Relaxed structures from a DFT study of these cases:
- a 2-atom Cu cluster on α-cristobalite SiO2(101) with 4.9 Cl per nm²
- a single Cu adatom on α-cristobalite SiO2(101) with 4.9 Cl per nm²
- a 3-atom Cu cluster on α-cristobalite SiO2(101) with 4.9 Cl per nm²
- a 4-atom Cu cluster on α-cristobalite SiO2(101) with 4.9 Cl per nm²
- a 5-atom Cu cluster on α-cristobalite SiO2(101) with 4.9 Cl per nm²
- a 6-atom Cu cluster on α-cristobalite SiO2(101) with 4.9 Cl per nm²

They can include metastable forms and reference structures, such as a clean host or a free molecule. Learned potentials proposed many of the starting structures, and made any amorphous part.

A slab (Cl8Cu6H8O56Si32), relaxed in r2SCAN+rVV10 with the first 40 atoms held:
110
Lattice="12.8567 0 0 -2.0524 12.6918 0 0 0 27.2" pbc="T T F"
H 7.08 2.814 2
H 3.353 5.987 2
H -0.375 9.16 2
H 8.755 12.333 2
H 1.73 0.184 2.474
H 10.859 3.357 2.474
H 7.132 6.53 2.474
H 3.405 9.703 2.474
O 5.86 1.102 3.332
O 2.133 4.275 3.332
O 11.262 7.448 3.332
O 7.535 10.621 3.332
Si 6.589 2.542 3.355
Si 2.862 5.715 3.355
Si -0.866 8.888 3.355
Si 8.264 12.061 3.355
Si 2.254 0.294 3.843
O 9.267 0.518 3.774
Si 11.383 3.467 3.843
O 5.539 3.691 3.774
Si 7.656 6.64 3.843
O 1.812 6.864 3.774
Si 3.929 9.813 3.843
O 10.941 10.037 3.774
O 0 2.816 3.898
O 9.129 5.989 3.898
O 5.402 9.162 3.898
O 1.675 12.335 3.898
Si 5.232 0.017 4.345
O 2.383 1.84 4.29
Si 1.505 3.19 4.345
O 11.512 5.013 4.29
Si 10.634 6.363 4.345
O 7.785 8.186 4.29
Si 6.907 9.536 4.345
O 4.058 11.359 4.29
O 7.806 2.578 4.414
O 4.078 5.75 4.414
O 0.351 8.923 4.414
O 9.48 12.096 4.414
Si 9.103 1.718 4.844
Si 5.376 4.891 4.843
Si 1.651 8.068 4.836
Si 10.78 11.239 4.841
O 10.406 2.673 4.866
O 6.678 5.849 4.866
O 2.955 9.021 4.864
O -0.774 12.194 4.865
O 5.256 0.638 5.84
O 1.515 3.825 5.835
O 10.671 6.979 5.843
O 6.944 10.145 5.845
O 8.901 1.102 6.32
O 5.183 4.279 6.321
O 1.446 7.466 6.31
O 10.593 10.628 6.321
O 0.339 2.037 7.319
Si 1.025 3.497 7.34
O 9.416 5.245 7.333
Si 10.175 6.669 7.347
Si 4.78 0.337 7.354
O 5.75 8.425 7.41
Si 6.457 9.873 7.358
O 2.043 11.564 7.37
O 3.614 6.938 7.74
O 11.048 0.578 7.774
Si 9.574 1.24 7.783
O 3.715 1.455 7.825
O 7.312 3.738 7.809
Si 5.839 4.4 7.793
O -0.079 4.562 7.843
Si 2.122 7.561 7.772
O 9.139 7.821 7.812
O -0.117 10.127 7.792
Si -1.592 10.776 7.784
O 5.409 11.013 7.798
O 9.721 2.794 8.197
O 5.993 5.953 8.223
O 2.255 9.109 8.227
O -1.457 12.318 8.222
Si 12.532 0.943 8.296
O 2.284 3.562 8.347
Si 8.803 4.111 8.303
Si 5.08 7.273 8.307
Si 1.369 10.447 8.322
O 6.038 0.416 8.364
O 11.41 6.679 8.386
O 7.705 9.923 8.383
O 1.223 6.644 8.725
O 8.635 0.467 8.835
Si 3.558 2.706 8.842
O 4.881 3.626 8.824
Si -0.152 5.838 8.842
Si 8.997 9.07 8.821
O 10.301 10.004 8.815
Si 5.258 12.241 8.844
Cl 12.457 1.609 10.201
Cl 8.78 4.772 10.213
Cl 1.365 11.295 10.2
Cl 4.95 7.866 10.262
Cl 3.275 2.099 10.74
Cl 8.801 8.438 10.746
Cl 4.983 11.558 10.717
Cl -0.33 5.118 10.76
Cu 11.319 8.647 11.069
Cu 2.562 7.862 11.202
Cu 0.706 9.388 11.305
Cu 0.275 7.209 11.637
Cu 1.615 8.309 13.313
Cu -0.637 8.815 13.263

A slab (Cl8Cu6H8O56Si32), relaxed in PBEsol with the first 40 atoms held:
110
Lattice="12.8567 0 0 -2.0524 12.6918 0 0 0 27.2" pbc="T T F"
H 7.08 2.814 2
H 3.353 5.987 2
H -0.375 9.16 2
H 8.755 12.333 2
H 1.73 0.184 2.474
H 10.859 3.357 2.474
H 7.132 6.53 2.474
H 3.405 9.703 2.474
O 5.86 1.102 3.332
O 2.133 4.275 3.332
O 11.262 7.448 3.332
O 7.535 10.621 3.332
Si 6.589 2.542 3.355
Si 2.862 5.715 3.355
Si -0.866 8.888 3.355
Si 8.264 12.061 3.355
Si 2.254 0.294 3.843
O 9.267 0.518 3.774
Si 11.383 3.467 3.843
O 5.539 3.691 3.774
Si 7.656 6.64 3.843
O 1.812 6.864 3.774
Si 3.929 9.813 3.843
O 10.941 10.037 3.774
O 0 2.816 3.898
O 9.129 5.989 3.898
O 5.402 9.162 3.898
O 1.675 12.335 3.898
Si 5.232 0.017 4.345
O 2.383 1.84 4.29
Si 1.505 3.19 4.345
O 11.512 5.013 4.29
Si 10.634 6.363 4.345
O 7.785 8.186 4.29
Si 6.907 9.536 4.345
O 4.058 11.359 4.29
O 7.806 2.578 4.414
O 4.078 5.75 4.414
O 0.351 8.923 4.414
O 9.48 12.096 4.414
Si 9.106 1.718 4.854
O 10.414 2.675 4.884
Si 5.382 4.891 4.863
O 6.687 5.85 4.881
Si 1.651 8.064 4.853
O 2.958 9.022 4.883
Si 10.78 11.236 4.856
O -0.769 12.195 4.882
O 5.265 0.635 5.847
O 1.525 3.81 5.849
O 10.669 6.983 5.85
O 6.927 10.169 5.843
O 8.892 1.123 6.344
O 1.436 7.458 6.337
O 10.575 10.642 6.348
O 5.218 4.3 6.367
Si 4.755 0.392 7.364
O 0.27 2.128 7.425
Si 1.004 3.568 7.364
O 9.399 5.305 7.402
Si 10.156 6.742 7.368
O 5.693 8.473 7.409
Si 6.425 9.916 7.366
O 1.945 11.658 7.432
O 11.022 0.594 7.836
Si 9.551 1.274 7.82
O 3.702 1.566 7.753
O -0.033 4.734 7.789
O 3.572 6.953 7.82
Si 2.101 7.631 7.808
O 9.112 7.907 7.784
O -0.157 10.122 7.848
Si -1.629 10.801 7.827
O 5.376 11.076 7.8
Si 5.825 4.478 7.869
O 7.298 3.803 7.981
O 9.726 2.835 8.235
O 2.27 9.191 8.21
O -1.465 12.36 8.246
O 5.972 6.031 8.285
O 5.99 0.474 8.406
Si 12.502 0.977 8.375
O 2.248 3.645 8.404
Si 8.82 4.162 8.383
O 11.384 6.797 8.426
Si 5.041 7.355 8.384
O 7.676 9.999 8.392
Si 1.33 10.496 8.373
Si 3.536 2.768 8.823
O 8.595 0.531 8.885
O 4.847 3.696 8.897
Si -0.168 5.942 8.871
O 1.14 6.889 8.872
Si 8.95 9.115 8.863
O 10.275 10.046 8.89
Si 5.221 12.287 8.873
Cl 12.424 1.58 10.305
Cl 8.994 4.837 10.326
Cl 4.943 7.991 10.293
Cl 1.28 11.061 10.315
Cl 3.199 1.944 10.678
Cl 8.644 8.403 10.729
Cl -0.379 5.249 10.755
Cl 4.945 11.611 10.752
Cu 7.405 4.925 11.932
Cu 4.014 3.575 12.015
Cu 6.233 3.004 12.566
Cu 3.101 5.577 12.759
Cu 5.356 5.196 12.945
Cu 6.874 6.917 13.011

A slab (Cl8Cu6H8O56Si32), relaxed in rev-vdW-DF2 with the first 40 atoms held:
110
Lattice="12.8567 0 0 -2.0524 12.6918 0 0 0 27.2" pbc="T T F"
H 7.08 2.814 2
H 3.353 5.987 2
H -0.375 9.16 2
H 8.755 12.333 2
H 1.73 0.184 2.474
H 10.859 3.357 2.474
H 7.132 6.53 2.474
H 3.405 9.703 2.474
O 5.86 1.102 3.332
O 2.133 4.275 3.332
O 11.262 7.448 3.332
O 7.535 10.621 3.332
Si 6.589 2.542 3.355
Si 2.862 5.715 3.355
Si -0.866 8.888 3.355
Si 8.264 12.061 3.355
Si 2.254 0.294 3.843
O 9.267 0.518 3.774
Si 11.383 3.467 3.843
O 5.539 3.691 3.774
Si 7.656 6.64 3.843
O 1.812 6.864 3.774
Si 3.929 9.813 3.843
O 10.941 10.037 3.774
O 0 2.816 3.898
O 9.129 5.989 3.898
O 5.402 9.162 3.898
O 1.675 12.335 3.898
Si 5.232 0.017 4.345
O 2.383 1.84 4.29
Si 1.505 3.19 4.345
O 11.512 5.013 4.29
Si 10.634 6.363 4.345
O 7.785 8.186 4.29
Si 6.907 9.536 4.345
O 4.058 11.359 4.29
O 7.806 2.578 4.414
O 4.078 5.75 4.414
O 0.351 8.923 4.414
O 9.48 12.096 4.414
Si 9.104 1.715 4.859
O 10.415 2.674 4.893
Si 5.38 4.888 4.87
O 6.689 5.849 4.891
Si 1.65 8.061 4.859
O 2.959 9.021 4.892
Si 10.779 11.234 4.861
O -0.767 12.195 4.891
O 5.279 0.643 5.846
O 1.521 3.827 5.846
O 10.673 6.999 5.847
O 6.923 10.178 5.845
O 8.879 1.103 6.345
O 1.434 7.435 6.338
O 10.567 10.624 6.349
O 5.206 4.283 6.371
Si 4.749 0.399 7.358
O 0.263 2.128 7.411
Si 0.988 3.579 7.359
O 9.396 5.303 7.376
Si 10.145 6.751 7.362
O 5.695 8.467 7.407
Si 6.413 9.923 7.367
O 1.948 11.654 7.424
O 3.684 1.575 7.719
O 11.027 0.562 7.816
Si 9.557 1.255 7.816
O -0.062 4.739 7.786
O 3.584 6.916 7.816
Si 2.113 7.606 7.807
O 9.091 7.913 7.777
O -0.146 10.095 7.828
Si -1.617 10.785 7.823
O 5.353 11.079 7.801
Si 5.83 4.452 7.87
O 7.305 3.766 7.959
O 9.747 2.825 8.208
O 2.296 9.175 8.187
O -1.441 12.353 8.223
O 5.999 6.011 8.281
O 5.976 0.489 8.418
Si 12.508 0.961 8.357
O 2.236 3.662 8.401
Si 8.828 4.148 8.356
O 11.37 6.813 8.429
Si 5.056 7.332 8.379
O 7.667 10.014 8.398
Si 1.345 10.474 8.357
Si 3.517 2.764 8.811
O 8.593 0.527 8.891
O 4.841 3.683 8.904
Si -0.184 5.947 8.877
O 1.141 6.88 8.878
Si 8.942 9.122 8.866
O 10.278 10.043 8.892
Si 5.207 12.293 8.883
Cl 12.404 1.562 10.296
Cl 8.994 4.842 10.298
Cl 4.946 7.972 10.294
Cl 1.28 11.02 10.313
Cl 3.147 1.888 10.639
Cl 8.644 8.409 10.736
Cl -0.392 5.242 10.764
Cl 4.934 11.611 10.767
Cu 7.396 4.87 12.014
Cu 3.961 3.526 12.09
Cu 6.213 2.903 12.596
Cu 3.048 5.561 12.836
Cu 5.331 5.136 13.057
Cu 6.927 6.821 13.256

A slab (Cl8Cu6H8O56Si32), relaxed in PBEsol with the first 40 atoms held:
110
Lattice="12.8567 0 0 -2.0524 12.6918 0 0 0 27.2" pbc="T T F"
H 7.08 2.814 2
H 3.353 5.987 2
H -0.375 9.16 2
H 8.755 12.333 2
H 1.73 0.184 2.474
H 10.859 3.357 2.474
H 7.132 6.53 2.474
H 3.405 9.703 2.474
O 5.86 1.102 3.332
O 2.133 4.275 3.332
O 11.262 7.448 3.332
O 7.535 10.621 3.332
Si 6.589 2.542 3.355
Si 2.862 5.715 3.355
Si -0.866 8.888 3.355
Si 8.264 12.061 3.355
Si 2.254 0.294 3.843
O 9.267 0.518 3.774
Si 11.383 3.467 3.843
O 5.539 3.691 3.774
Si 7.656 6.64 3.843
O 1.812 6.864 3.774
Si 3.929 9.813 3.843
O 10.941 10.037 3.774
O 0 2.816 3.898
O 9.129 5.989 3.898
O 5.402 9.162 3.898
O 1.675 12.335 3.898
Si 5.232 0.017 4.345
O 2.383 1.84 4.29
Si 1.505 3.19 4.345
O 11.512 5.013 4.29
Si 10.634 6.363 4.345
O 7.785 8.186 4.29
Si 6.907 9.536 4.345
O 4.058 11.359 4.29
O 7.806 2.578 4.414
O 4.078 5.75 4.414
O 0.351 8.923 4.414
O 9.48 12.096 4.414
Si 1.653 8.068 4.847
Si 9.106 1.717 4.856
O 10.413 2.676 4.883
Si 5.379 4.891 4.856
O 6.685 5.851 4.883
O 2.962 9.022 4.882
Si 10.784 11.239 4.852
O -0.767 12.196 4.882
O 1.513 3.825 5.846
O 5.252 0.619 5.857
O 10.675 6.97 5.857
O 6.944 10.129 5.863
O 8.905 1.109 6.344
O 5.187 4.287 6.347
O 1.431 7.47 6.328
O 10.598 10.634 6.343
O 0.329 2.043 7.345
Si 4.782 0.334 7.384
Si 1.021 3.507 7.36
O 9.412 5.253 7.384
Si 10.185 6.674 7.374
Si 6.464 9.877 7.39
O 2.048 11.557 7.442
O 5.752 8.428 7.479
O 3.621 6.923 7.726
O 11.051 0.568 7.815
Si 9.579 1.25 7.816
O 3.707 1.459 7.837
Si 5.838 4.405 7.83
Si 2.127 7.556 7.789
O 9.149 7.84 7.827
O -0.114 10.116 7.831
Si -1.583 10.792 7.811
O 5.413 11.028 7.817
O 7.312 3.731 7.853
O -0.092 4.571 7.867
O 9.738 2.804 8.246
Si 12.536 0.952 8.343
O 6.001 5.955 8.29
O 2.272 9.101 8.27
O -1.43 12.335 8.26
O 6.044 0.442 8.396
O 2.28 3.577 8.377
Si 8.803 4.117 8.364
O 11.42 6.702 8.425
Si 5.064 7.268 8.359
O 7.712 9.941 8.427
Si 1.368 10.434 8.396
O 1.253 6.621 8.757
O 8.643 0.481 8.886
Si 3.552 2.704 8.871
O 4.88 3.628 8.87
Si -0.146 5.843 8.89
Si 9.012 9.081 8.854
O 10.307 10.036 8.862
Si 5.262 12.251 8.878
Cl 12.464 1.607 10.255
Cl 8.774 4.759 10.283
Cl 4.835 7.824 10.326
Cl 1.352 11.256 10.291
Cl 3.266 2.082 10.768
Cl -0.329 5.086 10.802
Cl 8.843 8.438 10.788
Cl 4.98 11.566 10.754
Cu 11.26 8.585 11.081
Cu 2.542 7.832 11.161
Cu 0.663 9.341 11.278
Cu 0.244 7.156 11.583
Cu 1.597 8.23 13.277
Cu -0.654 8.732 13.255

A slab (Cl8Cu6H8O56Si32), relaxed in rev-vdW-DF2 with the first 40 atoms held:
110
Lattice="12.8567 0 0 -2.0524 12.6918 0 0 0 27.2" pbc="T T F"
H 7.08 2.814 2
H 3.353 5.987 2
H -0.375 9.16 2
H 8.755 12.333 2
H 1.73 0.184 2.474
H 10.859 3.357 2.474
H 7.132 6.53 2.474
H 3.405 9.703 2.474
O 5.86 1.102 3.332
O 2.133 4.275 3.332
O 11.262 7.448 3.332
O 7.535 10.621 3.332
Si 6.589 2.542 3.355
Si 2.862 5.715 3.355
Si -0.866 8.888 3.355
Si 8.264 12.061 3.355
Si 2.254 0.294 3.843
O 9.267 0.518 3.774
Si 11.383 3.467 3.843
O 5.539 3.691 3.774
Si 7.656 6.64 3.843
O 1.812 6.864 3.774
Si 3.929 9.813 3.843
O 10.941 10.037 3.774
O 0 2.816 3.898
O 9.129 5.989 3.898
O 5.402 9.162 3.898
O 1.675 12.335 3.898
Si 5.232 0.017 4.345
O 2.383 1.84 4.29
Si 1.505 3.19 4.345
O 11.512 5.013 4.29
Si 10.634 6.363 4.345
O 7.785 8.186 4.29
Si 6.907 9.536 4.345
O 4.058 11.359 4.29
O 7.806 2.578 4.414
O 4.078 5.75 4.414
O 0.351 8.923 4.414
O 9.48 12.096 4.414
Si 9.104 1.714 4.862
O 10.414 2.674 4.892
Si 5.377 4.887 4.861
O 6.686 5.849 4.892
Si 1.652 8.064 4.859
O 2.962 9.023 4.891
Si 10.781 11.234 4.861
O -0.767 12.195 4.891
O 1.516 3.829 5.847
O 6.943 10.166 5.849
O 5.252 0.644 5.852
O 10.668 6.986 5.855
O 8.891 1.089 6.344
O 5.172 4.26 6.343
O 1.447 7.455 6.344
O 10.586 10.611 6.346
Si 4.759 0.356 7.374
O 0.324 2.047 7.362
Si 1.011 3.518 7.361
O 9.402 5.247 7.365
Si 10.154 6.686 7.368
O 5.725 8.428 7.395
Si 6.429 9.89 7.363
O 2.011 11.577 7.4
O 11.049 0.539 7.805
Si 9.576 1.227 7.814
O 3.683 1.486 7.832
O 7.313 3.696 7.836
Si 5.844 4.394 7.819
O -0.107 4.597 7.84
O 3.617 6.904 7.803
Si 2.127 7.557 7.819
O 9.097 7.841 7.818
O -0.126 10.08 7.846
Si -1.6 10.761 7.822
O 5.362 11.03 7.8
O 9.752 2.789 8.23
O 6.037 5.956 8.231
Si 12.534 0.931 8.343
Si 8.805 4.099 8.345
Si 5.101 7.273 8.342
O 2.282 9.114 8.278
O -1.425 12.313 8.252
O 6.011 0.45 8.408
O 2.263 3.608 8.392
O 11.383 6.723 8.433
O 7.667 9.957 8.415
Si 1.365 10.444 8.368
O 1.204 6.675 8.802
O 8.627 0.468 8.884
Si 3.539 2.729 8.88
O 4.876 3.648 8.878
Si -0.178 5.855 8.879
Si 8.956 9.08 8.859
O 10.275 10.014 8.87
Si 5.232 12.249 8.877
Cl 12.441 1.564 10.27
Cl 8.764 4.743 10.273
Cl 5.036 7.875 10.3
Cl 1.358 11.273 10.268
Cl 3.252 2.098 10.782
Cl -0.375 5.087 10.79
Cl 8.719 8.429 10.782
Cl 4.957 11.55 10.757
Cu 11.313 8.654 11.209
Cu 2.546 7.776 11.418
Cu 0.721 9.367 11.467
Cu 0.24 7.169 11.81
Cu -0.674 8.811 13.461
Cu 1.592 8.271 13.555
